Relaxed crystal structures

Hf2CO (Fd-3m), relaxed in r2SCAN:
{"group": "Fd-3m", "origin": 2, "cell": {"a": 9.194}, "sites": [["Hf", "32e", 0.2423, 0.2423, 0.2423], ["C", "16c", 0, 0, 0], ["O", "16d", 0.5, 0.5, 0.5]]}

Sc2CO (Fd-3m), relaxed in r2SCAN:
{"group": "Fd-3m", "origin": 2, "cell": {"a": 9.16}, "sites": [["Sc", "32e", 0.2464, 0.2464, 0.2464], ["C", "16c", 0, 0, 0], ["O", "16d", 0.5, 0.5, 0.5]]}

Sc2CO (P-6m2), relaxed in r2SCAN:
{"group": "P-6m2", "cell": {"a": 3.802, "c": 4.498}, "sites": [["Sc", "1c", "1/3", "2/3", 0], ["C", "1e", "2/3", "1/3", 0], ["Sc", "1f", "2/3", "1/3", 0.5], ["O", "1d", "1/3", "2/3", 0.5]]}
